Relaxed surfaces of Zr3Al (P63/mmc)

Miller indices refer to the conventional cell with roughly a = 6.2 Å, c = 5.0 Å. A slab's termination, or an adsorbate's site, needn't be the most stable one. Unless it was free, the lattice is the bulk crystal's, which may come from another functional.

A (0001) slab (6 Al and 18 Zr atoms), relaxed in r2SCAN:
24
Lattice="6.2042 0 0 -3.1021 5.373 0 0 0 27.6536" pbc="T T F"
Al 0 3.582 7.55
Zr 1.619 0.935 7.574
Zr 4.585 0.935 7.574
Zr 3.102 3.504 7.574
Zr 0 1.838 9.995
Al 3.102 1.791 10.031
Zr -1.51 4.454 9.995
Zr 1.51 4.454 9.995
Zr 1.6 0.924 12.576
Zr 4.604 0.924 12.576
Zr 3.102 3.525 12.576
Al 0 3.582 12.554
Zr 0 1.848 15.078
Al 3.102 1.791 15.099
Zr -1.502 4.449 15.078
Zr 1.502 4.449 15.078
Al 0 3.582 17.623
Zr 1.592 0.919 17.659
Zr 4.612 0.919 17.659
Zr 3.102 3.535 17.659
Al 3.102 1.791 20.104
Zr 0 1.869 20.079
Zr -1.483 4.438 20.079
Zr 1.483 4.438 20.079

A (20-21) slab (10 Al and 30 Zr atoms), relaxed in r2SCAN:
40
Lattice="6.2042 0 0 3.1021 11.4604 0 0 0 24.9385" pbc="T T F"
Zr 6.204 4.695 7.592
Al 3.102 4.889 7.641
Zr 4.604 10.569 7.593
Zr 7.804 10.569 7.593
Zr 3.102 1.8 7.901
Al 6.204 1.665 8.026
Zr 4.688 7.363 7.979
Zr 7.721 7.363 7.979
Al 3.102 9.252 9.843
Zr 1.505 3.539 9.852
Zr 4.699 3.539 9.852
Zr 6.204 9.218 9.939
Zr 1.524 0.395 10.34
Zr 4.68 0.395 10.34
Zr 3.102 6.237 10.268
Al 6.204 6.158 10.262
Zr 4.705 7.985 12.238
Zr 7.703 7.985 12.238
Zr 3.102 2.182 12.308
Al 6.204 2.229 12.26
Zr 3.102 10.663 12.631
Zr 1.499 4.86 12.701
Zr 4.705 4.86 12.701
Al 6.204 10.616 12.678
Zr 1.578 0.989 14.599
Zr 4.626 0.989 14.599
Zr 3.102 6.608 14.67
Al 6.204 6.687 14.677
Zr 6.204 3.627 14.999
Al 3.102 3.592 15.095
Zr 4.699 9.306 15.087
Zr 7.709 9.306 15.087
Al 6.204 11.18 16.912
Zr 1.516 5.482 16.959
Zr 4.688 5.482 16.959
Zr 3.102 11.045 17.037
Zr 1.6 2.276 17.346
Zr 4.604 2.276 17.346
Al 3.102 7.956 17.297
Zr 6.204 8.15 17.347

A (10-10) slab (6 Al and 18 Zr atoms), relaxed in r2SCAN:
24
Lattice="5.0614 0 0 0 6.2042 0 0 0 29.27" pbc="T T F"
Zr 3.796 1.523 7.606
Zr 3.796 4.682 7.606
Al 1.265 3.102 8.292
Zr 1.265 0 8.453
Zr 3.796 3.102 10.078
Al 3.796 0 10.151
Zr 1.265 1.494 11.026
Zr 1.265 4.71 11.026
Zr 3.796 1.512 12.876
Zr 3.796 4.693 12.876
Al 1.265 0 13.735
Zr 1.265 3.102 13.794
Zr 3.796 0 15.476
Al 3.796 3.102 15.535
Zr 1.265 1.59 16.394
Zr 1.265 4.614 16.394
Zr 3.796 1.608 18.244
Zr 3.796 4.596 18.244
Al 1.265 3.102 19.119
Zr 1.265 0 19.192
Zr 3.796 3.102 20.817
Al 3.796 0 20.978
Zr 1.265 1.58 21.664
Zr 1.265 4.625 21.664

A (30-31) slab (14 Al and 42 Zr atoms), relaxed in r2SCAN:
56
Lattice="6.2042 0 0 3.1021 16.1069 0 0 0 25.9747" pbc="T T F"
Zr 6.204 0.57 7.591
Al 3.102 0.772 7.648
Zr 1.502 3.218 7.666
Zr 4.702 3.218 7.666
Zr 6.204 13.869 8.321
Zr 4.601 11.159 8.38
Zr 7.808 11.159 8.38
Al 3.102 13.75 8.459
Al 3.102 5.401 9.108
Zr 4.665 8.029 9.185
Zr 7.744 8.029 9.185
Zr 6.204 5.312 9.321
Zr 4.609 15.867 10.001
Zr 7.8 15.867 10.001
Al 6.204 2.381 10.067
Zr 3.102 2.514 10.059
Al 3.102 10.152 10.781
Zr 6.204 10.151 10.865
Zr 4.623 12.815 10.921
Zr 7.785 12.815 10.921
Zr 3.102 7.182 11.57
Al 6.204 7.182 11.647
Zr 1.494 4.467 11.753
Zr 4.711 4.467 11.753
Al 3.102 14.914 12.574
Zr 6.204 14.873 12.621
Zr 1.513 1.469 12.665
Zr 4.691 1.469 12.665
Zr 4.691 9.261 13.309
Zr 7.717 9.261 13.309
Al 6.204 11.923 13.401
Zr 3.102 11.964 13.353
Zr 1.494 6.263 14.221
Zr 4.711 6.263 14.221
Al 6.204 3.548 14.327
Zr 3.102 3.548 14.405
Zr 6.204 0.579 15.11
Zr 4.683 14.022 15.054
Zr 7.725 14.022 15.054
Al 3.102 0.577 15.194
Zr 3.102 8.216 15.916
Al 6.204 8.349 15.907
Zr 4.698 10.97 15.974
Zr 7.711 10.97 15.974
Zr 6.204 5.417 16.654
Zr 1.539 2.7 16.79
Zr 4.665 2.7 16.79
Al 3.102 5.329 16.867
Al 6.204 13.087 17.515
Zr 4.705 15.677 17.594
Zr 7.703 15.677 17.594
Zr 3.102 12.968 17.653
Zr 1.502 7.512 18.309
Zr 4.702 7.512 18.309
Al 3.102 9.957 18.327
Zr 6.204 10.16 18.384
